Relaxed surfaces of Ti3N2C3Nb2 (P63mc)

Miller indices refer to the conventional cell with roughly a = 3.1 Å, c = 25.3 Å. A slab's termination, or an adsorbate's site, needn't be the most stable one. Unless it was free, the lattice is the bulk crystal's, which may come from another functional.

A (10-12) slab (24 C, 16 N, 16 Nb and 24 Ti atoms), relaxed in r2SCAN with the first 50 atoms held:
80
Lattice="3.0734 0 0 0 25.8183 0 0 0 30.1231" pbc="T T F"
C 0 7.312 11.68
N 1.537 12.248 11.813
Ti 1.537 21.431 11.935
Nb 1.537 5.846 12.278
Nb 0 18.756 12.278
Ti 0 10.87 12.43
Nb 1.537 15.976 12.599
N 1.537 24.974 12.681
C 0 4.391 12.878
N 1.537 9.555 13.059
N 0 22.464 13.059
C 0 14.448 13.183
C 1.537 19.855 13.416
Nb 1.537 2.884 13.467
Ti 0 8.156 13.671
C 0 17.117 13.746
Ti 0 0.24 13.817
Ti 1.537 13.149 13.817
Ti 1.537 23.413 14.166
C 1.537 6.763 14.284
N 0 11.699 14.418
Ti 0 20.882 14.539
C 1.537 1.173 14.92
Nb 0 5.298 14.882
Nb 1.537 18.207 14.882
Ti 1.537 10.321 15.034
Nb 0 15.428 15.203
N 0 24.425 15.286
C 1.537 3.842 15.482
N 0 9.006 15.664
N 1.537 21.915 15.664
C 1.537 13.899 15.788
C 0 19.306 16.021
Nb 0 2.336 16.072
Ti 1.537 7.607 16.276
Ti 0 12.6 16.421
C 1.537 16.569 16.35
Ti 1.537 25.51 16.421
Ti 0 22.864 16.77
C 0 6.214 16.889
N 1.537 11.15 17.022
Ti 1.537 20.333 17.144
C 0 0.624 17.524
Nb 1.537 4.749 17.487
Nb 0 17.658 17.487
Ti 0 9.772 17.638
N 1.537 23.877 17.89
C 0 3.293 18.087
N 1.537 8.458 18.268
N 0 21.367 18.268
Nb 1.537 16.941 7.594
C 0 15.428 7.947
C 0 18.208 8.404
C 1.537 21.158 8.422
Ti 1.537 14.189 8.743
N 0 12.721 9.315
Nb 1.537 19.451 9.427
Ti 0 21.996 9.405
Ti 1.537 11.455 10.018
Nb 0 16.54 10.004
N 0 10.069 10.481
C 1.537 14.989 10.591
N 1.537 23.089 10.606
C 0 20.452 10.789
C 1.537 17.697 11.117
Ti 1.537 8.735 11.223
Ti 0 13.705 11.264
Ti 0 23.924 11.719
Nb 1.537 1.795 18.669
Ti 0 6.996 18.781
Ti 0 24.981 18.991
Ti 1.537 22.456 19.251
C 1.537 5.671 19.529
C 1.537 0.102 20.101
Nb 0 4.1 20.053
N 0 23.307 20.355
C 1.537 2.787 20.84
Nb 0 1.186 21.234
Ti 1.537 24.492 21.57
C 0 25.436 22.467

A (10-13) slab (30 C, 20 N, 20 Nb and 30 Ti atoms), relaxed in r2SCAN with the first 60 atoms held:
100
Lattice="3.0734 0 0 1.5367 26.4954 0 0 0 30.974" pbc="T T F"
Ti 3.073 9.879 11.795
Nb 1.537 1.83 12.043
Ti 1.537 25.66 12.131
Ti 3.073 22.993 12.218
N 1.537 8.509 12.293
Ti 1.537 20.438 12.341
Nb 3.073 17.742 12.419
Nb 1.537 14.944 12.466
Ti 3.073 7.056 12.764
C 3.073 13.366 12.897
C 1.537 5.61 13.237
C 3.073 26.48 13.32
Ti 1.537 12.011 13.4
N 1.537 23.89 13.432
N 3.073 21.355 13.562
Nb 3.073 4.093 13.688
C 3.073 15.967 13.719
C 1.537 18.724 13.66
N 3.073 10.509 13.855
C 1.537 2.585 14.142
Ti 1.537 9.077 14.333
Nb 3.073 1.028 14.581
Ti 3.073 24.858 14.669
N 3.073 7.707 14.831
Ti 1.537 22.191 14.756
Ti 3.073 19.635 14.879
Nb 3.073 14.142 15.004
Nb 1.537 16.939 14.957
Ti 1.537 6.254 15.302
C 1.537 12.563 15.435
C 3.073 4.808 15.775
Ti 3.073 11.209 15.938
C 1.537 25.677 15.858
N 3.073 23.088 15.97
N 1.537 20.553 16.1
Nb 1.537 3.291 16.226
C 3.073 17.922 16.198
C 1.537 15.165 16.257
N 1.537 9.707 16.393
C 3.073 1.783 16.68
Ti 3.073 8.275 16.871
Nb 1.537 0.226 17.119
Ti 1.537 24.056 17.206
Ti 3.073 21.389 17.294
N 1.537 6.904 17.368
Ti 1.537 18.833 17.417
Nb 1.537 13.34 17.542
Nb 3.073 16.137 17.495
Ti 3.073 5.452 17.84
C 3.073 11.761 17.973
C 1.537 4.005 18.313
C 3.073 24.875 18.396
Ti 1.537 10.407 18.475
N 1.537 22.286 18.508
N 3.073 19.751 18.637
C 1.537 17.119 18.736
Nb 3.073 2.489 18.764
C 3.073 14.363 18.795
N 3.073 8.905 18.931
C 1.537 0.981 19.218
Nb 1.537 16.386 7.556
C 3.073 14.84 7.773
Ti 1.537 13.506 8.44
C 3.073 17.576 8.524
N 3.073 12.016 8.872
Ti 1.537 10.671 9.449
N 3.073 9.267 9.766
Nb 3.073 15.712 9.892
Nb 1.537 18.435 9.873
Ti 1.537 7.844 10.372
C 1.537 14.14 10.354
C 3.073 6.381 10.639
Ti 3.073 12.787 10.902
C 1.537 16.797 11.124
C 3.073 19.457 11.075
Nb 1.537 4.922 11.227
N 1.537 11.306 11.319
N 1.537 22.198 11.379
C 3.073 3.261 11.49
Ti 1.537 7.486 19.26
Nb 1.537 25.95 19.613
Ti 1.537 20.616 19.828
Ti 3.073 23.243 19.777
N 3.073 6.139 19.867
Ti 3.073 18.087 19.866
Nb 1.537 15.421 19.958
Ti 1.537 4.631 20.267
C 3.073 3.256 20.879
C 1.537 24.135 20.931
N 3.073 21.518 20.977
N 1.537 18.941 21.107
Nb 1.537 1.639 21.239
C 3.073 16.327 21.316
C 3.073 0.261 21.87
Nb 3.073 25.141 22.132
Ti 1.537 17.343 22.205
Ti 3.073 20.08 22.39
Ti 1.537 22.6 22.554
N 1.537 20.72 23.272
C 3.073 23.597 23.343

A (10-17) slab (30 C, 20 N, 20 Nb and 30 Ti atoms), relaxed in r2SCAN with the first 31 atoms held:
100
Lattice="3.0734 0 0 1.5367 31.3908 0 0 0 25.3832" pbc="T T F"
Nb 3.073 8.928 10.706
C 1.537 13.697 10.917
Ti 3.073 18.204 10.933
C 1.537 22.726 10.961
Nb 1.537 11.59 11.567
N 3.073 16.22 11.674
Ti 1.537 20.755 11.712
C 1.537 9.49 12.223
Ti 3.073 14.166 12.364
N 1.537 18.66 12.372
Nb 3.073 23.307 12.491
C 1.537 24.922 12.58
Nb 3.073 26.495 12.638
Ti 1.537 1.192 12.718
N 3.073 2.701 12.729
C 3.073 5.714 12.746
C 1.537 28.076 12.702
Ti 3.073 29.598 12.722
N 1.537 31.125 12.745
Ti 1.537 4.27 12.783
Nb 1.537 7.348 12.848
C 3.073 12.118 13.059
Ti 1.537 16.624 13.075
C 3.073 21.146 13.103
Nb 3.073 10.01 13.709
N 1.537 14.64 13.816
Ti 3.073 19.176 13.854
C 3.073 7.91 14.365
Ti 1.537 12.586 14.507
N 3.073 17.08 14.514
Nb 1.537 21.727 14.633
N 3.073 19.105 7.606
Ti 1.537 23.633 7.626
C 1.537 12.411 7.959
N 1.537 21.825 8.212
C 1.537 28.06 8.157
Nb 3.073 26.598 8.292
C 1.537 31.264 8.343
C 3.073 8.844 8.365
Ti 3.073 17.281 8.353
Nb 3.073 29.699 8.427
N 3.073 2.873 8.502
N 3.073 5.756 8.516
Ti 1.537 19.811 8.528
Ti 1.537 1.325 8.576
Ti 1.537 4.317 8.649
Ti 1.537 7.406 8.567
Nb 1.537 10.493 8.632
C 3.073 24.284 8.72
C 3.073 15.326 8.805
Nb 3.073 13.149 9.121
N 1.537 17.746 9.557
Ti 3.073 22.229 9.615
C 3.073 11.075 10.065
Ti 1.537 15.608 10.157
N 3.073 20.223 10.235
Nb 1.537 24.881 10.305
C 3.073 26.499 10.393
Nb 1.537 28.078 10.51
C 3.073 29.664 10.524
N 1.537 1.277 10.605
Ti 3.073 2.731 10.641
N 1.537 4.279 10.604
C 1.537 7.302 10.597
Ti 1.537 31.175 10.578
Ti 3.073 5.865 10.661
Ti 3.073 2.683 14.848
C 3.073 23.331 14.78
Nb 1.537 24.912 14.78
Ti 1.537 28.006 14.818
Ti 1.537 31.037 14.849
N 1.537 1.141 14.854
C 1.537 4.149 14.922
C 3.073 26.492 14.855
N 3.073 29.552 14.85
Nb 3.073 5.782 15.039
Ti 3.073 15.172 15.192
C 1.537 10.549 15.251
C 1.537 19.587 15.262
Nb 1.537 8.433 15.858
N 3.073 13.09 16.003
Ti 1.537 17.614 16.257
N 1.537 15.479 16.529
Ti 3.073 10.945 16.58
C 1.537 6.303 16.664
Nb 3.073 20.149 16.735
Ti 3.073 29.508 16.835
Ti 1.537 1.08 16.865
Nb 3.073 23.288 16.873
Ti 3.073 26.463 16.889
Nb 1.537 4.049 17.04
C 1.537 21.763 17.022
C 1.537 24.95 17.03
N 1.537 28.029 16.975
N 1.537 30.955 16.979
C 3.073 2.583 17.112
Ti 1.537 13.712 17.122
C 3.073 8.889 17.342
C 3.073 18.27 17.354
Nb 3.073 6.953 17.9

A (20-27) slab (54 C, 36 N, 36 Nb and 54 Ti atoms), relaxed in r2SCAN with the first 103 atoms held:
180
Lattice="3.0734 0 0 1.5367 53.8528 0 0 0 29.9121" pbc="T T F"
Nb 3.073 30.888 11.846
N 1.537 7.978 11.908
Ti 1.537 38.811 11.93
C 1.537 29.361 12.228
Ti 3.073 6.505 12.311
N 3.073 37.289 12.315
Nb 1.537 14.398 12.385
C 3.073 42.747 12.436
Nb 3.073 17.194 12.47
Ti 1.537 19.891 12.519
Ti 3.073 22.45 12.517
C 1.537 45.504 12.507
N 3.073 48.137 12.533
N 1.537 50.676 12.523
C 3.073 53.267 12.533
Ti 1.537 25.118 12.555
Nb 3.073 27.785 12.593
C 1.537 5.038 12.715
C 3.073 12.801 12.741
Ti 1.537 35.836 12.725
Nb 3.073 3.501 13.094
Ti 1.537 11.424 13.179
N 3.073 34.444 13.157
C 1.537 1.974 13.477
N 3.073 9.902 13.564
Ti 1.537 32.971 13.559
Nb 3.073 40.864 13.633
C 3.073 15.36 13.685
Nb 1.537 43.66 13.719
Nb 3.073 0.398 13.841
C 1.537 18.117 13.756
N 3.073 20.75 13.781
N 1.537 23.289 13.772
C 3.073 25.88 13.782
Ti 3.073 46.357 13.767
Ti 1.537 48.916 13.765
Ti 3.073 51.584 13.803
Ti 1.537 8.449 13.973
C 3.073 31.504 13.964
C 1.537 39.267 13.99
Nb 1.537 29.967 14.343
N 3.073 7.057 14.406
Ti 3.073 37.89 14.428
C 3.073 28.44 14.726
Ti 1.537 5.584 14.808
N 1.537 36.368 14.812
Nb 3.073 13.477 14.882
C 1.537 41.826 14.934
Nb 1.537 16.274 14.967
Ti 3.073 18.97 15.016
Ti 1.537 21.529 15.014
C 3.073 44.583 15.005
N 1.537 47.216 15.03
N 3.073 49.755 15.02
C 1.537 52.346 15.03
Ti 3.073 24.197 15.052
Nb 1.537 26.864 15.09
C 3.073 4.117 15.213
C 1.537 11.88 15.238
Ti 3.073 34.915 15.222
Nb 1.537 2.58 15.592
Ti 3.073 10.503 15.676
N 1.537 33.523 15.654
C 3.073 1.053 15.974
N 1.537 8.981 16.061
Ti 3.073 32.05 16.057
Nb 1.537 39.943 16.13
C 1.537 14.44 16.182
Nb 3.073 42.74 16.216
C 3.073 17.196 16.253
N 1.537 19.83 16.279
N 3.073 22.368 16.269
C 1.537 24.959 16.279
Ti 1.537 45.436 16.265
Ti 3.073 47.995 16.263
Ti 1.537 50.663 16.301
Nb 3.073 53.33 16.339
Ti 3.073 7.528 16.471
C 1.537 30.583 16.461
C 3.073 38.346 16.487
Nb 3.073 29.046 16.84
N 1.537 6.136 16.903
Ti 1.537 36.969 16.925
C 1.537 27.519 17.223
Ti 3.073 4.663 17.305
N 3.073 35.447 17.309
Nb 1.537 12.556 17.379
C 3.073 40.906 17.431
Nb 3.073 15.353 17.465
Ti 1.537 18.049 17.513
Ti 3.073 20.608 17.511
Ti 1.537 23.276 17.549
C 1.537 43.662 17.502
N 3.073 46.296 17.527
N 1.537 48.834 17.518
C 3.073 51.425 17.528
Nb 3.073 25.943 17.587
C 1.537 3.196 17.71
C 3.073 10.959 17.736
Ti 1.537 33.994 17.719
Nb 3.073 1.659 18.089
Ti 1.537 9.582 18.174
N 3.073 32.602 18.152
Nb 1.537 16.066 7.545
C 3.073 14.511 7.694
Ti 1.537 13.148 8.301
C 3.073 17.21 8.569
N 3.073 11.641 8.674
Nb 3.073 42.505 8.811
C 1.537 40.961 8.926
Ti 1.537 10.277 9.203
N 3.073 8.869 9.447
Ti 3.073 39.631 9.529
Nb 3.073 15.287 9.849
C 1.537 43.606 9.818
N 1.537 38.099 9.898
Ti 1.537 7.424 9.964
Nb 1.537 18.003 9.958
C 3.073 46.384 10.113
C 3.073 5.96 10.154
C 1.537 13.696 10.24
N 1.537 49.105 10.304
Ti 3.073 36.749 10.422
Nb 1.537 4.488 10.673
Ti 3.073 12.328 10.732
N 1.537 35.321 10.68
C 3.073 2.838 10.864
Nb 3.073 44.661 11.031
Ti 1.537 47.236 11.05
N 1.537 10.818 11.09
C 1.537 16.312 11.134
Nb 1.537 41.754 11.143
C 3.073 18.966 11.209
Ti 3.073 33.88 11.205
Ti 3.073 49.68 11.224
Nb 1.537 1.475 11.418
C 1.537 32.4 11.372
Ti 3.073 9.361 11.547
C 3.073 40.159 11.482
Ti 1.537 52.408 11.503
N 1.537 21.687 11.645
Ti 1.537 31.086 18.445
C 1.537 0.156 18.521
N 3.073 8.097 18.597
Nb 1.537 41.91 18.64
N 3.073 18.884 18.725
N 1.537 21.465 18.693
Ti 3.073 44.579 18.671
Ti 1.537 6.649 18.826
C 3.073 13.492 18.819
C 1.537 16.307 18.846
C 3.073 24.08 18.781
Ti 1.537 47.109 18.756
Ti 3.073 49.735 18.832
Nb 1.537 52.448 18.802
C 3.073 29.68 18.992
Nb 1.537 28.06 19.277
N 3.073 5.265 19.358
Ti 1.537 3.736 19.69
Nb 1.537 14.446 19.82
Ti 3.073 17.26 19.854
C 3.073 26.656 19.855
N 3.073 47.951 19.945
Ti 1.537 19.982 20.042
Nb 1.537 25.032 20.034
C 3.073 42.748 20.04
N 1.537 45.372 19.956
C 1.537 50.571 20.027
C 3.073 2.338 20.243
Ti 3.073 22.476 20.32
Nb 1.537 0.708 20.549
N 3.073 20.565 20.959
Ti 1.537 43.725 20.972
C 1.537 53.148 21.105
C 1.537 23.427 21.165
Ti 3.073 46.452 21.291
Nb 3.073 51.522 21.278
Ti 1.537 48.964 21.579
N 1.537 47.05 22.201
C 3.073 49.92 22.415

A (10-17) slab (60 C, 40 N, 40 Nb and 60 Ti atoms), relaxed in r2SCAN with the first 80 atoms held:
200
Lattice="6.1468 0 0 1.5367 31.3908 0 0 0 26.1408" pbc="T T F"
Ti 1.537 15.746 10.98
Ti 4.61 15.746 10.98
N 3.073 20.24 10.987
N 6.147 20.24 10.987
Nb 1.537 24.886 11.107
Nb 4.61 24.886 11.107
C 3.073 26.502 11.196
C 6.147 26.502 11.196
Ti 3.073 2.772 11.333
Ti 6.147 2.772 11.333
N 1.537 4.281 11.344
N 4.61 4.281 11.344
Nb 1.537 28.075 11.253
Nb 4.61 28.075 11.253
C 3.073 29.656 11.317
C 6.147 29.656 11.317
Ti 1.537 31.178 11.337
Ti 4.61 31.178 11.337
N 1.537 1.314 11.361
N 4.61 1.314 11.361
Ti 3.073 5.85 11.399
Ti 6.147 5.85 11.399
C 1.537 7.294 11.361
C 4.61 7.294 11.361
Nb 3.073 8.928 11.464
Nb 6.147 8.928 11.464
C 1.537 13.697 11.674
C 4.61 13.697 11.674
Ti 3.073 18.204 11.69
Ti 6.147 18.204 11.69
C 1.537 22.726 11.718
C 4.61 22.726 11.718
Nb 1.537 11.59 12.324
Nb 4.61 11.59 12.324
N 3.073 16.22 12.432
N 6.147 16.22 12.432
Ti 1.537 20.755 12.47
Ti 4.61 20.755 12.47
C 1.537 9.49 12.981
C 4.61 9.49 12.981
Ti 3.073 14.166 13.122
Ti 6.147 14.166 13.122
N 1.537 18.66 13.129
N 4.61 18.66 13.129
Nb 3.073 23.307 13.249
Nb 6.147 23.307 13.249
C 1.537 24.922 13.338
C 4.61 24.922 13.338
Nb 3.073 26.495 13.396
Nb 6.147 26.495 13.396
Ti 1.537 1.192 13.475
Ti 4.61 1.192 13.475
N 3.073 2.701 13.486
N 6.147 2.701 13.486
Ti 1.537 4.27 13.541
Ti 4.61 4.27 13.541
C 3.073 5.714 13.504
C 6.147 5.714 13.504
C 1.537 28.076 13.459
C 4.61 28.076 13.459
Ti 3.073 29.598 13.479
Ti 6.147 29.598 13.479
N 1.537 31.125 13.503
N 4.61 31.125 13.503
Nb 1.537 7.348 13.606
Nb 4.61 7.348 13.606
C 3.073 12.118 13.816
C 6.147 12.118 13.816
Ti 1.537 16.624 13.832
Ti 4.61 16.624 13.832
C 3.073 21.146 13.861
C 6.147 21.146 13.861
Nb 3.073 10.01 14.467
Nb 6.147 10.01 14.467
N 1.537 14.64 14.574
N 4.61 14.64 14.574
Ti 3.073 19.176 14.612
Ti 6.147 19.176 14.612
C 3.073 7.91 15.123
C 6.147 7.91 15.123
C 1.569 16.765 7.562
C 4.59 25.801 7.643
Ti 3.128 21.222 7.75
Nb 1.553 14.836 8.191
N 3.091 19.418 8.295
Ti 4.568 23.964 8.32
N 6.16 19.235 8.408
Ti 1.605 23.763 8.374
C 1.539 12.692 8.693
C 4.612 12.403 8.773
C 1.532 28.112 8.841
Ti 2.935 17.347 8.872
Ti 6.302 17.318 8.851
N 1.627 21.825 8.856
N 4.539 21.768 8.852
Nb 3.12 26.619 8.946
Nb 6.092 26.599 8.945
C 4.605 28.196 9.039
C 3.063 8.856 9.118
C 6.159 8.855 9.114
C 1.535 31.293 9.102
C 4.609 31.281 9.12
N 3.073 2.891 9.221
N 6.147 2.891 9.226
Nb 3.06 29.718 9.197
Nb 6.157 29.715 9.197
Ti 1.534 1.344 9.33
Ti 4.61 1.343 9.33
N 3.072 5.779 9.255
N 6.147 5.778 9.259
Ti 1.538 7.403 9.328
Ti 4.611 7.413 9.329
Ti 1.539 4.33 9.372
Ti 4.61 4.332 9.371
Nb 1.536 10.487 9.385
Nb 4.612 10.497 9.403
C 3.045 15.286 9.488
C 6.187 15.268 9.482
Ti 4.709 19.695 9.491
Ti 1.472 19.806 9.495
C 6.186 24.29 9.528
C 3.047 24.313 9.593
Nb 3.128 13.122 10.027
Nb 6.114 13.119 10.032
N 1.542 17.774 10.266
N 4.597 17.751 10.272
Ti 6.139 22.244 10.287
Ti 3.088 22.274 10.429
C 3.057 11.046 10.821
C 6.165 11.042 10.823
Ti 4.595 12.618 15.156
Ti 1.557 12.633 15.294
N 3.083 17.111 15.26
N 6.134 17.131 15.309
Nb 1.546 21.731 15.396
Nb 4.6 21.728 15.397
C 3.073 23.353 15.547
Nb 1.531 24.949 15.522
Nb 4.614 24.941 15.521
N 1.535 1.144 15.604
N 4.611 1.145 15.604
Ti 3.074 2.672 15.593
Ti 6.147 2.689 15.61
C 6.145 23.349 15.556
C 3.072 26.512 15.622
C 6.146 26.511 15.623
Ti 1.535 28.014 15.582
Ti 4.612 28.011 15.58
N 3.073 29.564 15.614
N 6.147 29.564 15.612
Ti 1.534 31.061 15.606
Ti 4.61 31.056 15.606
C 1.537 4.152 15.662
C 4.611 4.152 15.661
Nb 3.073 5.739 15.743
Nb 6.149 5.801 15.841
C 1.528 10.55 16.043
C 4.617 10.526 15.999
C 1.544 19.595 16.012
C 4.597 19.579 16.016
Ti 6.21 15.088 16.067
Ti 2.972 15.174 16.066
Nb 1.56 8.347 16.588
Nb 4.594 8.327 16.587
N 3.139 13.054 16.726
N 6.067 13.054 16.703
Ti 4.717 17.53 16.758
Ti 1.414 17.567 16.777
Ti 6.106 11.142 17.224
N 1.524 15.656 17.155
Ti 3.122 10.911 17.304
N 4.593 15.469 17.259
C 1.517 6.307 17.446
C 4.637 6.303 17.448
Nb 3.067 20.308 17.417
Nb 6.134 20.132 17.473
Ti 1.53 1.082 17.618
Ti 4.616 1.081 17.617
Nb 3.069 23.343 17.616
Nb 6.147 23.309 17.631
Ti 3.072 26.49 17.649
Ti 3.073 29.53 17.595
Ti 6.145 29.528 17.594
Ti 6.147 26.479 17.652
N 1.536 28.042 17.733
N 4.608 28.041 17.74
N 1.537 30.969 17.743
N 4.61 30.973 17.748
C 3.072 2.592 17.832
Nb 1.566 4.06 17.765
Nb 4.581 4.06 17.765
Ti 4.559 13.639 17.81
C 1.536 21.769 17.767
C 4.606 21.768 17.774
C 1.539 24.959 17.797
C 4.607 24.959 17.785
C 6.146 2.627 17.893
C 6.112 18.197 18.032
C 3.082 8.803 18.062
Nb 3.075 6.815 18.602
